Relaxed structures: amorphous SiO2/HfO2 with an oxide layer of 75% Yb and 25% Dy

Each slab has the added oxide between SiO2 below and HfO2 above. Learned potentials melted, quenched and relaxed it. DFT then relaxed only its middle, for up to 12 steps.

A slab (Dy2Hf24O108Si24Yb6), relaxed in r2SCAN:
164
Lattice="10.5 0 0 0 10.5 0 0 0 30" pbc="T T F"
O 4.485 0.013 5.325
O 4.401 7.62 5.388
O 4.502 2.638 5.871
Si 3.951 9.093 5.924
O 2.312 8.982 5.965
O 3.802 5.15 6.067
Si 5.057 1.201 6.322
O 6.688 1.162 6.487
O 2.048 3.235 6.699
Si 3.596 3.694 6.715
Si 4.222 6.594 6.668
O 0.42 6.954 7.102
Si 1.615 8.083 7.174
O 10.227 4.294 7.324
O 8.996 0.065 7.374
O 5.656 6.439 7.411
O 4.698 9.013 7.388
O 8.428 6.353 7.6
O 2.917 7.122 7.583
Si 7.608 0.792 7.803
O 4.47 0.941 7.839
Si 0.862 3.185 7.799
Si 9.959 5.845 7.841
O 0.477 1.61 7.982
O 0.916 9.347 7.975
Si 10.395 0.1 8.236
O 4.059 3.789 8.263
Si 6.963 6.134 8.303
Si 5.059 10.08 8.535
O 6.933 4.547 8.593
O 8.03 2.126 8.674
O 6.671 10.283 8.702
O 1.39 3.783 9.226
O 10.325 5.88 9.419
Si 7.176 3.222 9.475
O 5.793 2.444 9.747
Si 4.348 3.151 9.68
O 6.716 6.807 9.793
O 9.908 10.419 9.8
O 2.94 8.02 10.103
O 4.539 10.172 10.06
O 3.3 2.065 10.324
Si 0.795 4.883 10.268
O 4.462 4.422 10.658
O 8.271 8.558 10.831
O 7.859 3.604 10.881
Yb 4.129 6.544 10.978
Si 9.672 9.37 11.039
Si 3.703 0.626 11.093
O 1.953 5.583 11.123
O 0.475 8.415 11.094
Si 7.176 7.454 11.279
Si 2.077 8.651 11.286
O 10.359 4.157 11.356
O 2.376 10.264 11.46
Si 9.064 3.432 11.929
O 5.743 7.702 11.989
O 7.961 6.432 12.311
O 4.412 1.271 12.395
O 9.375 1.956 12.374
O 9.571 10.022 12.51
Dy 3.786 3.501 12.574
O 2.544 7.803 12.632
O 3.972 5.678 12.924
O 7.15 0.596 13.057
Si 8.72 0.716 13.184
O 8.683 4.167 13.344
Hf 1.794 5.898 13.251
O 1.894 3.91 13.413
Si 8.744 5.791 13.557
O 10.28 6.345 13.667
Yb 4.453 7.497 14.207
O 4.081 9.633 14.245
Yb 5.469 0.846 14.28
O 4.2 2.939 14.702
O 9.037 1.001 14.828
O 2.614 6.278 14.985
O 8.88 8.865 15.026
O 8.218 5.825 15.114
O 1.55 1.042 15.188
O 6.61 2.658 15.388
Yb 2.027 3.018 15.395
Hf 2.56 9.952 15.636
O 6.113 7.766 15.661
Dy 8.68 3.406 15.833
Si 5.296 3.486 15.818
O 0.296 4.208 15.838
O 5.502 5.087 15.774
Yb 9.955 7.267 15.775
Si 8.493 10.205 15.765
O 1.238 8.428 15.943
O 6.877 10.43 15.882
O 3.781 8.255 16.328
O 4.273 0.492 16.421
Hf 6.832 6.302 16.761
Hf 2.36 6.906 16.908
Hf 5.415 9.336 16.866
O 9.308 10.269 17.239
O 4.67 3.127 17.287
O 8.493 7.307 17.395
O 2.71 4.96 17.532
O 0.498 6.319 17.504
O 1.792 2.504 17.618
O 9.735 2.745 17.596
O 7.606 4.499 17.669
O 1.966 10.407 17.753
Hf 0.739 4.344 17.897
Hf 0.266 1.135 17.989
O 6.905 9.183 18.239
O 5.421 6.468 18.318
Yb 3.674 1.422 18.389
Hf 4.457 4.597 18.748
O 2.832 7.723 18.658
Hf 8.776 8.701 18.789
O 4.539 9.723 18.756
Si 7.71 4.324 19.35
O 5.504 1.731 19.547
Hf 2.11 9.337 19.466
O 0.164 8.996 19.653
Hf 6.309 10.469 19.807
O 0.342 1.22 19.926
O 8.419 2.968 19.888
O 0.711 4.097 19.921
O 6.136 4.259 19.88
O 8.603 5.576 19.875
O 3.555 3.201 20.019
Hf 4.537 7.452 19.978
O 8.321 10.359 19.986
O 3.488 5.722 20.08
O 2.894 0.505 20.358
O 8.568 7.942 20.729
O 5.878 8.79 20.77
Hf 9.993 2.742 21.064
O 2.999 8.314 21.059
Hf 2.337 4.454 21.318
Hf 5.085 2.652 21.434
Hf 9.675 6.226 21.552
O 5.509 6.564 21.601
Hf 9.592 9.703 21.601
O 5.81 0.644 21.729
O 1.265 6.014 21.873
Hf 2.169 0.923 22.108
O 9.358 4.348 22.155
Hf 7.031 7.966 22.19
O 9.317 1.18 22.251
O 1.416 2.851 22.281
O 6.838 3.054 22.446
O 4.05 4.475 22.383
O 0.883 9.978 22.412
O 10.297 7.889 22.66
Hf 1.888 8.047 22.664
O 7.973 9.645 22.807
O 3.885 1.665 22.932
O 8.094 6.388 22.896
Hf 4.925 10.23 23.346
Hf 7.607 1.304 23.367
Hf 4.692 6.188 23.406
O 3.005 9.779 23.364
O 5.49 8.259 23.516
Hf 7.731 4.431 23.581
O 2.938 6.92 23.908
O 6.077 5.189 24.38
O 6.165 0.612 24.536
O 8.329 2.775 24.485

A slab (Dy2Hf24O108Si24Yb6), relaxed in r2SCAN:
164
Lattice="10.5 0 0 0 10.5 0 0 0 29" pbc="T T F"
O 0.985 2.749 5.266
O 1.237 5.369 5.392
O 4.037 5.784 5.463
O 2.121 0.061 5.639
O 10.129 0.573 5.64
O 2.299 7.861 5.617
O 9.185 4.072 5.848
Si 2.515 6.272 5.94
O 8.583 8.67 5.945
Si 1.067 1.28 5.975
O 7.373 2.01 6.027
Si 0.334 4.105 5.963
O 6.572 4.59 5.951
O 6.233 7.219 6.011
Si 5.492 5.781 6.277
Si 7.741 3.559 6.479
Si 1.964 9.177 6.514
O 6.373 9.893 6.484
Si 7.108 8.425 6.644
Si 9.562 9.841 6.553
Si 7.122 0.737 7.043
O 0.416 9.106 7.064
O 1.441 1.63 7.544
O 8.574 0.166 7.57
O 0.587 4.054 7.563
O 2.531 6.176 7.558
O 5.068 5.57 7.838
O 2.905 9.26 7.84
O 7.752 3.458 8.135
O 3.155 3.699 8.108
O 7.347 8.009 8.203
O 6.284 1.317 8.299
Si 1.657 3.068 8.28
Si 3.575 5.255 8.392
Si 6.749 2.647 9.125
Si 2.931 8.844 9.42
Si 8.039 7.567 9.57
O 8.356 6.014 9.695
O 9.389 8.449 9.709
O 4.097 7.752 9.767
O 1.499 8.2 9.831
O 1.341 3.016 9.868
O 5.613 3.376 9.936
O 3.47 5.345 9.999
O 7.937 2.438 10.31
O 3.313 10.076 10.406
O 6.978 8.007 10.722
Si 0.16 8.498 10.7
Si 3.94 6.615 10.94
O 7.103 0.084 11.057
Yb 8.511 4.592 11.085
O 0.304 10.069 11.131
Si 1.234 3.358 11.466
Si 7.689 1.462 11.602
O 5.328 6.041 11.595
Yb 4.473 3.326 11.721
O 10.478 4.35 11.78
Si 6.784 9.17 11.78
Si 3.877 10.306 11.915
O 10.419 7.548 11.989
O 4.237 1.335 12.068
O 2.94 6.988 12.1
O 9.123 1.29 12.247
O 1.102 1.894 12.172
O 2.49 4.078 12.157
Si 0.087 0.667 12.257
O 5.199 9.305 12.29
O 6.769 2.272 12.632
O 7.587 5.364 12.764
Si 6.032 5.666 13.03
O 2.791 9.846 13.026
Dy 1.222 6.169 13.07
O 7.624 8.884 13.128
O 5.302 4.262 13.465
O 0.217 10.439 13.728
Si 1.7 9.669 14.201
O 5.618 6.565 14.309
O 1.258 8.139 14.359
Yb 9.391 8.098 14.426
O 9.974 6.048 14.538
Hf 6.617 2.135 14.638
Yb 5.894 8.731 14.594
O 8.72 2.034 14.921
O 5.994 0.353 14.979
O 4.729 2.602 15.233
O 2.006 0.238 15.385
Dy 9.277 4.265 15.493
Yb 4.817 4.668 15.566
O 7.577 8.25 15.769
Hf 10.296 0.985 15.883
O 2.767 4.542 15.87
O 0.583 2.989 15.977
O 6.981 3.798 16.01
O 4.271 9.02 15.958
Yb 4.003 0.86 16.148
O 10.048 9.411 16.061
Si 1.876 3.606 16.853
O 8.965 1.604 17.446
O 2.612 2.251 17.437
O 5.851 1.764 17.545
O 5.705 6.925 17.514
O 0.642 0.413 17.646
O 9.328 7.111 17.598
O 9.089 4.36 17.671
Hf 7.506 8.174 17.723
O 2.195 7.679 17.81
Hf 4.164 8.411 17.786
Hf 7.505 2.962 17.874
Hf 0.278 8.717 17.917
O 1.347 4.604 18.068
O 3.668 10.316 18.255
O 5.997 9.374 18.453
O 8.849 9.438 18.535
O 3.993 4.913 18.609
Hf 2.115 0.955 19.099
Hf 9.162 5.783 19.075
Hf 2.302 6.018 19.072
Hf 5.552 0.72 19.168
Hf 9.538 0.684 19.18
O 7.09 4.45 19.158
Hf 5.615 5.783 19.21
O 7.529 7.006 19.537
O 7.502 1.643 19.6
O 0.411 6.828 19.603
O 0.718 9.771 19.596
O 3.959 1.796 19.749
O 0.499 2.03 19.709
O 4.04 7.255 19.657
O 2.235 0.67 21.284
O 5.743 0.674 21.282
O 9.245 0.673 21.278
O 2.232 5.922 21.286
O 5.742 5.927 21.282
O 9.239 5.926 21.288
O 2.237 3.194 21.484
O 5.74 3.198 21.474
O 9.238 3.201 21.476
O 2.247 8.447 21.481
O 9.25 8.448 21.481
O 5.747 8.45 21.473
Hf 0.486 2.08 21.767
Hf 3.99 2.083 21.77
Hf 7.491 2.082 21.763
Hf 0.496 7.331 21.774
Hf 3.996 7.334 21.768
Hf 7.496 7.333 21.768
Hf 2.238 4.666 22.869
Hf 5.741 4.668 22.863
Hf 9.238 4.666 22.869
Hf 2.248 9.916 22.87
Hf 5.749 9.916 22.864
Hf 9.249 9.919 22.865
O 0.491 0.705 23.239
O 3.993 0.707 23.238
O 7.5 0.707 23.233
O 0.49 5.955 23.246
O 3.989 5.957 23.235
O 7.487 5.959 23.241
O 0.484 3.514 23.296
O 3.992 3.518 23.294
O 7.488 3.517 23.292
O 0.501 8.763 23.302
O 4.002 8.766 23.296
O 7.496 8.766 23.294

A slab (Dy2Hf24O108Si24Yb6), relaxed in r2SCAN:
164
Lattice="10.5 0 0 0 10.5 0 0 0 29" pbc="T T F"
O 5.09 1.649 5.19
O 2.459 2.173 5.205
O 3.092 10.142 5.172
O 7.808 2.2 5.455
O 2.63 7.328 5.479
Si 3.602 1.123 5.675
O 6.095 4.151 5.716
O 10.441 2.784 5.769
O 9.418 0.23 5.933
Si 6.279 2.517 5.906
O 2.141 4.635 5.863
O 0.182 6.115 5.925
Si 3.26 8.761 6.022
Si 1.507 3.139 6.102
Si 9.194 1.832 6.231
O 4.846 8.746 6.246
Si 1.749 6.162 6.255
O 8.343 5.433 6.362
O 9.32 8.074 6.489
Si 6.777 5.261 6.707
O 6.265 6.781 6.662
O 7.219 9.412 6.785
Si 9.443 6.507 6.861
Si 8.832 9.543 6.886
Si 6.088 8.315 7.152
O 3.617 1.126 7.306
O 6.202 2.205 7.505
O 2.619 8.9 7.5
O 1.699 2.822 7.697
O 8.988 1.961 7.856
O 1.749 6.509 7.863
O 6.53 4.688 8.206
Si 3.077 2.262 8.333
O 4.138 3.494 8.433
O 9.324 9.931 8.384
O 9.465 6.393 8.492
Si 5.746 3.326 8.583
Si 2.61 7.685 8.575
O 5.972 8.357 8.785
O 3.969 6.852 8.888
Si 9.015 0.874 9.063
Si 0.008 6.932 9.725
O 1.381 7.926 9.664
Si 5.221 7.415 9.811
O 7.679 0.809 9.926
O 2.771 1.812 9.859
O 10.205 1.215 10.094
O 6.013 2.757 10.061
O 5.142 0.173 10.519
O 0.494 5.541 10.463
O 6.327 6.445 10.482
Si 6.297 1.255 10.659
O 9.579 7.758 10.78
O 4.404 8.077 11.059
O 2.502 4.022 11.342
Si 2.653 2.389 11.383
Si 10.485 0.961 11.661
Si 1.507 5.234 11.713
O 7.322 4.426 11.853
Si 6.383 5.709 11.935
O 1.226 1.898 12.028
O 0.227 9.89 12.001
O 2.349 6.574 12.077
Si 9.662 8.634 12.147
O 6.484 1.306 12.297
Si 3.841 7.141 12.301
O 3.692 1.804 12.423
O 4.807 5.838 12.41
O 9.317 1.636 12.581
O 8.238 9.276 12.577
Dy 4.697 10.425 12.627
Dy 9.157 3.813 12.658
O 0.526 4.912 12.971
O 7.091 6.484 13.248
O 10.069 7.695 13.428
O 3.828 8.302 13.414
Yb 7.814 0.724 13.803
Yb 7.959 8.21 14.485
O 6.226 9.755 14.504
O 6.033 4.344 14.57
O 8.709 4.856 14.56
Si 7.162 5.46 14.621
Yb 0.118 6.152 14.838
O 3.776 0.36 14.863
Yb 2.424 8.767 14.909
O 8.786 9.999 15.203
O 7.683 2.292 15.354
O 0.564 2.699 15.394
O 1.945 6.838 15.51
O 1.142 10.33 15.53
Hf 2.252 1.576 15.55
O 7.032 6.58 15.751
O 9.434 7.546 16.037
O 3.687 3.012 16.144
Hf 5.757 3.053 16.057
Hf 5.282 9.984 16.233
Hf 9.394 2.603 16.476
O 3.59 8.947 16.601
Hf 9.996 9.65 16.673
O 5.857 1.221 17.125
O 9.72 0.966 17.378
O 6.371 4.228 17.408
O 6.244 8.647 17.421
O 2.347 1.3 17.521
O 1.386 4.81 17.578
Yb 2.546 6.652 17.647
O 1.107 8.503 17.638
Yb 7.927 7.112 17.694
O 9.38 3.892 17.913
Hf 2.773 3.35 18.156
O 3.892 5.117 18.323
O 9.04 8.888 18.317
Hf 2.603 9.859 18.321
O 4.407 10.387 18.92
O 3.568 8.035 18.957
O 9.388 6.425 19.105
O 4.396 2.803 19.178
Hf 5.591 4.603 19.23
Hf 0.132 4.78 19.19
Hf 5.826 1.318 19.296
Hf 5.423 8.502 19.312
Hf 0.049 8.123 19.391
O 6.398 6.584 19.451
O 1.508 3.282 19.694
O 1.367 6.526 19.653
O 6.821 3.022 19.795
O 1.354 9.821 19.797
O 6.714 10.061 19.823
O 0.218 1.291 21.394
O 5.468 1.286 21.406
O 0.214 4.787 21.395
O 5.463 4.781 21.408
O 0.216 8.288 21.396
O 5.465 8.277 21.407
O 2.748 1.286 21.59
O 7.996 1.284 21.6
O 2.743 4.79 21.592
O 7.99 4.781 21.608
O 2.745 8.288 21.592
O 7.994 8.283 21.603
Hf 1.63 3.037 21.873
Hf 6.879 3.031 21.895
Hf 1.629 6.538 21.876
Hf 6.879 6.532 21.894
Hf 1.63 10.038 21.876
Hf 6.882 10.033 21.89
Hf 4.214 1.284 22.987
Hf 9.471 1.285 22.985
Hf 4.212 4.785 22.988
Hf 9.471 4.782 22.987
Hf 4.212 8.284 22.988
Hf 9.469 8.284 22.986
O 0.266 3.037 23.352
O 3.067 3.037 23.403
O 5.509 3.031 23.367
O 8.324 3.031 23.42
O 0.265 6.535 23.353
O 3.067 6.538 23.408
O 5.51 6.53 23.367
O 8.325 6.535 23.416
O 0.264 10.039 23.351
O 3.066 10.036 23.41
O 5.508 10.034 23.357
O 8.323 10.035 23.416

A slab (Dy2Hf24O108Si24Yb6), relaxed in r2SCAN:
164
Lattice="10.5 0 0 0 10.5 0 0 0 29" pbc="T T F"
O 4.387 8.602 5.149
O 2.157 7.042 5.289
O 7.006 9.18 5.314
O 1.742 9.541 5.367
O 4.971 0.527 5.56
O 9.665 8.575 5.577
Si 2.89 8.423 5.725
Si 5.517 9.542 5.866
O 5.868 2.868 6.004
O 2.182 4.626 6.029
O 10.315 5.756 5.969
O 10.125 0.453 6.097
O 7.888 6.806 6.073
Si 8.16 8.385 6.148
O 8.047 4.34 6.174
Si 0.329 9.527 6.187
O 3.144 2.26 6.312
Si 1.388 6 6.267
Si 4.702 1.822 6.471
O 0.4 2.81 6.488
Si 8.85 5.644 6.638
Si 1.938 3.24 6.792
Si 7.188 3.207 6.896
Si 9.874 1.693 7.069
O 8.286 2.009 7.051
O 3.113 8.473 7.342
O 5.635 9.435 7.479
O 8.072 8.752 7.742
O 0.643 9.047 7.725
O 1.496 6.551 7.798
O 4.987 1.571 8.063
O 8.966 5.626 8.261
Si 1.843 8.073 8.266
O 1.97 3.516 8.377
O 6.578 3.609 8.365
O 10.328 1.296 8.554
Si 6.776 9.222 8.606
O 3.841 5.646 8.924
Si 5.491 2.666 9.154
Si 2.962 4.381 9.309
O 6.87 7.502 9.303
Si 8.253 6.457 9.554
O 4.117 3.291 9.787
O 2.198 8.301 9.778
O 6.78 10.103 9.88
Si 0.167 1.488 10.157
O 1.764 1.055 10.379
O 6.253 2.036 10.387
O 0.029 3.118 10.353
Dy 5.25 6.309 10.389
O 9.374 7.319 10.366
O 7.519 5.39 10.551
O 4.399 0.219 10.697
O 2.131 4.669 10.705
Si 5.985 0.547 10.99
O 9.697 0.803 11.223
Si 2.938 0.517 11.393
Si 0.67 4.13 11.407
Si 2.485 8.13 11.375
O 3.862 7.34 11.597
O 5.5 4.529 11.696
O 10.155 5.331 11.741
Si 10.141 6.947 11.782
O 1.183 7.36 11.912
O 2.476 9.603 12.036
Si 7.125 4.636 12.096
Yb 3.614 3.671 12.247
O 6.629 0.465 12.41
O 3.235 1.609 12.54
O 7.895 3.313 12.518
O 1.265 3.478 12.713
Yb 8.577 1.229 12.964
O 9.404 7.601 13.047
O 7.08 5.897 13.099
O 3.478 3.844 14.21
O 8.294 9.812 14.156
Yb 1.884 2.202 14.302
O 10.461 1.098 14.351
Si 9.202 8.498 14.376
Dy 6.252 6.986 14.708
O 2.193 0.12 15.132
O 0.1 8.971 15.062
O 5.648 9.105 15.224
Si 0.57 0.007 15.434
O 8.237 7.739 15.486
O 5.063 5.992 16.088
Yb 4.071 10.345 16.089
O 4.665 1.903 16.231
Yb 3.825 3.964 16.228
Hf 7.295 9.692 16.157
O 8.139 0.976 16.252
O 1.857 2.889 16.264
O 0.367 0.418 16.999
O 6.052 0.039 17.598
O 7.045 8.309 17.747
O 3.184 5.64 17.795
O 3.461 8.361 17.768
O 3.251 0.525 17.94
O 10.136 5.674 17.875
Hf 8.492 1.836 17.978
Hf 1.57 1.876 18.02
O 10.197 2.843 18
O 6.748 2.879 18.005
O 6.85 5.787 18.014
Hf 4.936 6.75 18.028
O 10.146 8.265 17.992
O 3.402 3.032 18.2
Yb 1.425 6.929 18.163
Hf 5.006 1.721 18.337
Hf 8.557 6.877 18.366
O 8.517 0.169 19.09
Hf 6.626 9.498 19.423
Hf 3.207 9.594 19.42
O 1.359 0.248 19.466
Hf 6.783 4.335 19.505
Hf 10.232 4.325 19.463
Hf 10.265 9.556 19.464
Hf 3.164 4.447 19.569
O 4.957 5.46 19.59
O 1.44 5.493 19.729
O 4.983 0.224 19.804
O 8.538 5.485 19.842
O 5.104 8.143 19.783
O 1.49 2.969 19.857
O 8.481 2.959 19.904
O 1.563 8.253 19.884
O 5.118 2.973 19.993
O 8.44 8.22 19.952
O 3.261 4.095 21.571
O 6.763 4.091 21.57
O 10.26 4.094 21.57
O 3.268 9.34 21.566
O 6.762 9.343 21.569
O 10.268 9.345 21.565
O 3.264 1.566 21.757
O 6.759 1.566 21.761
O 10.261 1.569 21.763
O 3.261 6.815 21.767
O 6.766 6.813 21.758
O 10.258 6.817 21.764
Hf 1.512 2.684 22.049
Hf 1.511 7.931 22.049
Hf 8.511 7.933 22.049
Hf 5.011 2.686 22.052
Hf 8.51 2.684 22.052
Hf 5.014 7.932 22.05
Hf 3.264 0.096 23.148
Hf 10.263 0.096 23.15
Hf 6.76 0.098 23.152
Hf 3.259 5.345 23.157
Hf 6.762 5.347 23.154
Hf 10.257 5.346 23.155
O 1.509 4.05 23.525
O 5.008 4.053 23.526
O 8.509 4.054 23.525
O 1.516 9.3 23.521
O 5.015 9.303 23.523
O 8.515 9.306 23.517
O 1.516 1.242 23.573
O 5.009 1.247 23.579
O 8.509 1.246 23.579
O 1.505 6.492 23.579
O 5.014 6.495 23.577
O 8.507 6.498 23.584

A slab (Dy2Hf24O108Si24Yb6), relaxed in r2SCAN:
164
Lattice="10.5 0 0 0 10.5 0 0 0 29" pbc="T T F"
O 1.002 2.716 5.304
O 2.278 7.878 5.326
O 2.104 0.169 5.367
O 9.487 4.816 5.422
O 1.642 5.239 5.433
O 3.65 2.209 5.57
O 10.461 9.365 5.629
Si 0.465 4.179 5.847
Si 2.14 1.703 5.919
Si 1.547 9.244 5.908
O 4.192 6.049 6.012
Si 2.596 6.413 6.031
O 9.032 7.354 6.012
O 7.857 9.764 5.975
O 6.905 5.936 6.07
O 5.622 3.816 6.169
O 6.033 1.217 6.341
Si 8.516 5.862 6.283
Si 9.152 8.893 6.441
Si 4.952 2.414 6.517
Si 5.515 5.344 6.684
Si 6.982 0.121 7.043
O 0.287 3.91 7.437
O 1.738 9.137 7.512
O 2.01 1.713 7.555
O 2.138 6.531 7.586
O 8.753 5.523 7.847
O 6.092 9.52 7.873
O 8.085 0.843 8.027
O 4.447 2.524 8.068
O 9.304 9.105 8.076
O 5.449 5.414 8.32
O 3.814 0.083 8.435
Si 2.284 7.912 8.408
Si 9.769 4.477 8.537
Si 3.244 1.565 8.597
O 3.886 8.082 8.657
Si 4.805 9.402 8.844
Si 9.046 10.409 9.005
O 8.859 3.52 9.453
O 10.313 0.69 9.578
O 0.228 5.287 9.585
O 1.371 7.705 9.729
Si 5.813 5.461 9.875
O 3.035 2.002 10.12
O 6.722 6.682 10.239
O 6.43 4.009 10.445
O 5.167 9.67 10.41
O 8.385 9.759 10.363
Si 0.655 6.488 10.571
O 4.36 5.39 10.729
Si 8.051 3.678 10.847
Yb 4.316 3.029 11.322
Yb 7.968 7.921 11.295
O 8.116 2.122 11.399
O 9.917 6.994 11.449
O 3.521 7.957 11.412
Dy 9.955 0.578 11.645
O 1.894 5.911 11.555
Si 3.441 6.381 11.707
Si 4.639 9.069 11.816
O 8.55 4.662 11.98
O 5.617 1.659 12.169
O 5.893 8.316 12.467
Si 7.131 1.594 12.633
O 0.97 1.686 12.617
O 7.874 0.153 12.905
O 3.861 10.082 12.882
O 3.073 3.478 13.002
O 10.286 9.299 13.105
O 3.994 6.178 13.226
O 8.083 7.477 13.481
Si 1.799 2.61 13.587
Yb 9.21 5.698 13.749
O 7.452 2.535 13.88
O 0.889 6.923 14.193
Yb 5.918 7.02 14.196
Si 0.601 8.521 14.299
Hf 8.346 9.35 14.333
Si 3.176 10.414 14.306
O 0.979 3.768 14.377
O 6.86 5.196 14.509
Yb 2.462 5.278 14.47
O 2.616 1.45 14.627
O 2.061 9.247 14.662
O 6.508 8.897 15.081
Hf 6.807 3.464 15.445
O 10.015 8.917 15.49
O 4.167 10.253 15.598
O 5.532 1.921 15.806
O 9.22 6.095 15.849
O 8.138 0.152 15.853
O 3.958 6.433 16.025
O 3.479 3.904 16.11
O 8.458 3.223 16.383
Hf 6.209 10.41 16.44
Hf 3.601 1.816 16.79
Dy 3.348 8.571 16.926
Si 4.14 5.111 17.026
O 5.693 4.636 17.351
Yb 9.445 9.836 17.437
O 2.347 0.322 17.523
O 0.684 7.915 17.547
O 5.508 8.671 17.466
Hf 9.696 6.412 17.617
O 0.409 4.636 17.729
O 4.995 0.99 17.946
O 10.264 1.32 17.868
Hf 9.399 3.189 18.048
O 7.447 10.39 18.225
O 8.454 7.962 18.299
O 3.267 5.375 18.369
O 2.61 2.708 18.464
O 8.454 5.072 18.604
O 3.164 8.339 18.964
Hf 1.351 1.184 19.067
O 7.793 2.667 19.1
Hf 6.588 8.294 19.084
Hf 1.702 4.501 19.236
Hf 6.641 4.562 19.257
Hf 6.372 1.203 19.373
Hf 1.367 8.132 19.397
O 5.941 6.437 19.676
O 0.424 9.903 19.707
O 0.378 2.946 19.792
O 5.441 2.994 19.85
O 0.591 6.286 19.772
O 5.663 9.861 19.934
O 6.842 1.146 21.428
O 1.595 1.151 21.44
O 1.598 4.648 21.447
O 6.845 4.653 21.431
O 1.595 8.143 21.44
O 6.843 8.145 21.435
O 4.315 1.139 21.628
O 9.571 1.149 21.63
O 4.321 4.642 21.637
O 9.572 4.646 21.634
O 4.319 8.14 21.635
O 9.57 8.147 21.628
Hf 0.189 2.897 21.929
Hf 5.432 2.891 21.912
Hf 0.189 6.396 21.925
Hf 5.438 6.392 21.922
Hf 0.186 9.896 21.92
Hf 5.433 9.892 21.918
Hf 2.851 1.138 23.025
Hf 8.098 1.146 23.014
Hf 2.854 4.639 23.03
Hf 8.099 4.646 23.017
Hf 2.851 8.138 23.026
Hf 8.101 8.146 23.017
O 1.559 2.891 23.404
O 4.003 2.886 23.448
O 6.807 2.898 23.38
O 9.247 2.895 23.45
O 1.559 6.398 23.402
O 6.809 6.397 23.396
O 9.248 6.398 23.444
O 1.559 9.895 23.392
O 6.807 9.902 23.386
O 9.248 9.896 23.443
O 4.003 6.388 23.453
O 4.002 9.888 23.45

A slab (Dy2Hf24O108Si24Yb6), relaxed in r2SCAN:
164
Lattice="10.5 0 0 0 10.5 0 0 0 29" pbc="T T F"
O 3.56 4.599 5.245
O 1.228 3.155 5.448
O 6.222 5.467 5.499
O 5.62 2.829 5.571
O 1.014 5.761 5.598
O 0.452 0.403 5.842
Si 5.069 4.354 5.891
Si 2.032 4.522 5.897
O 8.871 6.285 5.913
O 6.392 0.08 5.956
O 6.923 8.059 6.02
O 0.21 8.219 6.103
Si 7.275 6.494 6.254
Si 0.953 1.858 6.409
Si 10.4 6.647 6.399
Si 6.131 1.59 6.523
Si 7.186 9.444 6.835
Si 10.399 9.663 6.775
O 8.786 9.761 6.946
O 2.431 1.623 7.018
O 7.603 1.926 7.082
O 10.278 2.245 7.463
O 4.848 4.446 7.498
O 2.263 4.556 7.509
O 5.017 1.381 7.677
O 8.531 4.134 7.838
O 7.056 6.276 7.846
Si 8.781 2.547 7.97
O 0.083 6.417 8.009
Si 3.51 1.493 8.21
O 0.661 9.747 8.221
O 6.623 9.384 8.37
Si 3.548 4.322 8.467
Si 7.683 5.137 8.777
O 3.064 0.186 9.02
O 3.448 2.837 9.115
Si 1.524 10.34 9.438
O 8.737 2.19 9.526
O 3.732 5.452 9.576
Si 10.19 6.435 9.614
O 6.627 4.337 9.673
O 8.781 5.663 9.822
O 0.836 1.241 9.9
Si 6.628 9.371 10.014
O 7.538 0.139 10.416
O 9.872 7.812 10.429
O 0.821 5.657 10.466
O 7.3 8.017 10.624
O 1.538 9.373 10.72
O 5.237 9.633 10.812
Si 8.213 1.485 10.869
Si 6.565 3.961 11.23
Si 3.963 5.256 11.157
Si 0.501 1.713 11.407
O 0.42 3.292 11.493
O 4.962 3.93 11.456
O 7.195 2.527 11.583
Si 8.661 7.991 11.557
O 2.705 4.439 11.743
Si 1.119 4.71 11.747
O 9.49 1.252 11.865
O 4.387 6.581 11.869
O 6.992 5.08 12.263
Si 1.788 9.782 12.28
O 1.551 0.93 12.376
Si 4.794 9.941 12.362
O 8.737 9.261 12.475
O 3.292 9.311 12.586
O 8.839 6.702 12.655
O 4.775 0.977 12.836
O 0.812 5.276 13.198
Yb 4.357 3.085 13.432
O 0.794 9.192 13.355
Si 7.762 5.745 13.511
O 5.598 9.167 13.549
Dy 4.42 7.128 13.908
O 2.374 3.06 14.127
Dy 0.261 7.21 14.163
Yb 9.452 10.266 14.196
O 4.125 5.01 14.416
O 6.813 6.754 14.407
O 8.301 4.636 14.515
O 2.398 6.973 14.56
O 5.764 2.51 14.809
Hf 2.153 4.934 14.942
Yb 5.771 0.386 14.958
O 7.898 0.956 14.961
O 9.19 8.408 15.202
Yb 2.088 1.715 15.671
Yb 7.646 2.921 15.652
O 0.318 5.709 15.698
O 0.399 0.48 15.826
O 3.746 0.339 15.954
Hf 7.589 7.638 16.076
O 6.788 9.377 16.41
O 1.732 3.784 16.645
O 6.379 3.309 17.362
O 6.157 6.739 17.371
O 8.838 6.695 17.483
O 9.147 3.983 17.552
Hf 0.44 5.143 17.562
O 2.087 6.322 17.645
O 8.991 1.345 17.665
Hf 0.312 0.184 17.84
O 2.112 1.391 17.782
Hf 3.702 0.007 17.947
O 5.644 0.788 17.854
Yb 7.373 5.03 18.046
Hf 7.51 10.443 18.072
O 9.393 9.325 18.197
O 1.786 9.354 18.288
O 4.179 8.68 18.531
Hf 5.736 2.51 19.118
O 4.021 3.58 19.1
Hf 2.331 7.531 19.079
Hf 9.191 2.677 19.225
O 0.572 3.771 19.222
Hf 5.626 7.487 19.17
Hf 8.998 7.674 19.245
O 7.17 8.853 19.227
Hf 2.306 2.718 19.304
O 0.327 6.726 19.537
O 0.291 1.185 19.649
O 7.432 3.652 19.649
O 3.822 1.088 19.688
O 7.446 1.141 19.707
O 7.421 6.391 19.739
O 3.96 6.463 19.743
O 2.151 2.344 21.328
O 5.654 2.347 21.326
O 9.146 2.35 21.33
O 2.167 7.593 21.322
O 5.661 7.596 21.322
O 9.153 7.598 21.328
O 2.16 5.066 21.521
O 5.66 5.068 21.524
O 9.16 5.072 21.531
O 2.156 10.318 21.517
O 5.66 10.321 21.516
O 9.158 10.32 21.52
Hf 0.407 0.934 21.811
Hf 3.908 0.935 21.806
Hf 7.408 0.939 21.809
Hf 0.412 6.181 21.811
Hf 3.912 6.184 21.808
Hf 7.408 6.187 21.814
Hf 2.158 3.598 22.914
Hf 5.656 3.598 22.914
Hf 9.155 3.599 22.918
Hf 2.162 8.846 22.906
Hf 5.661 8.849 22.906
Hf 9.159 8.851 22.911
O 0.402 2.302 23.284
O 3.907 2.304 23.281
O 7.401 2.306 23.286
O 0.412 4.744 23.343
O 3.906 4.747 23.339
O 7.406 4.749 23.343
O 0.417 7.552 23.278
O 3.915 7.555 23.279
O 7.405 7.557 23.286
O 0.41 9.993 23.337
O 3.909 9.997 23.331
O 7.411 9.999 23.334
